Relaxed crystal structures

Rb4GeO4 (C2/c), relaxed in r2SCAN:
{"group": "C2/c", "cell": {"a": 6.887, "b": 12.282, "c": 9.356, "beta": 106.18}, "sites": [["Rb", "8f", 0.129, 0.1118, 0.4484], ["Rb", "8f", 0.2121, 0.3605, 0.1374], ["Ge", "4e", 0, 0.6316, 0.25], ["O", "8f", 0.0583, 0.2795, 0.617], ["O", "8f", 0.214, 0.4503, 0.8349]]}

Rb4TiO4 (C2/c), relaxed in r2SCAN:
{"group": "C2/c", "cell": {"a": 6.975, "b": 12.449, "c": 9.405, "beta": 106.43}, "sites": [["Rb", "8f", 0.1285, 0.1131, 0.4469], ["Rb", "8f", 0.2241, 0.3603, 0.1401], ["Ti", "4e", 0, 0.6264, 0.25], ["O", "8f", 0.0508, 0.2837, 0.6108], ["O", "8f", 0.2225, 0.4556, 0.8327]]}

Rb4TiO4 (P-421c), relaxed in r2SCAN:
{"group": "P-42_1c", "cell": {"a": 7.634, "c": 6.555}, "sites": [["Rb", "8e", 0.2055, 0.5891, 0.044], ["Ti", "2a", 0, 0, 0], ["O", "8e", 0.0642, 0.1898, 0.1552]]}

Rb4HfO4 (P-421c), relaxed in r2SCAN:
{"group": "P-42_1c", "cell": {"a": 7.735, "c": 6.668}, "sites": [["Rb", "8e", 0.204, 0.5794, 0.0467], ["Hf", "2a", 0, 0, 0], ["O", "8e", 0.0682, 0.2, 0.1635]]}

Rb7Al3O8 (I-4m2), relaxed in r2SCAN:
{"group": "I-4m2", "cell": {"a": 8.384, "c": 10.852}, "sites": [["Rb", "8g", 0.2842, 0.2842, 0], ["Rb", "2c", 0, 0.5, 0.25], ["Rb", "4f", 0, 0.5, 0.8932], ["Al", "2a", 0, 0, 0], ["Al", "4e", 0, 0, 0.2377], ["O", "8i", 0.157, 0, 0.1109], ["O", "8i", 0.1751, 0, 0.6767]]}

Rb4ZrO4 (P-421c), relaxed in r2SCAN:
{"group": "P-42_1c", "cell": {"a": 7.747, "c": 6.686}, "sites": [["Rb", "8e", 0.2036, 0.5785, 0.0474], ["Zr", "2a", 0, 0, 0], ["O", "8e", 0.0687, 0.2019, 0.1641]]}

Rb4ThO4 (P-421c), relaxed in r2SCAN:
{"group": "P-42_1c", "cell": {"a": 7.903, "c": 6.868}, "sites": [["Rb", "8e", 0.2012, 0.5647, 0.0536], ["Th", "2a", 0, 0, 0], ["O", "8e", 0.0751, 0.2187, 0.1769]]}
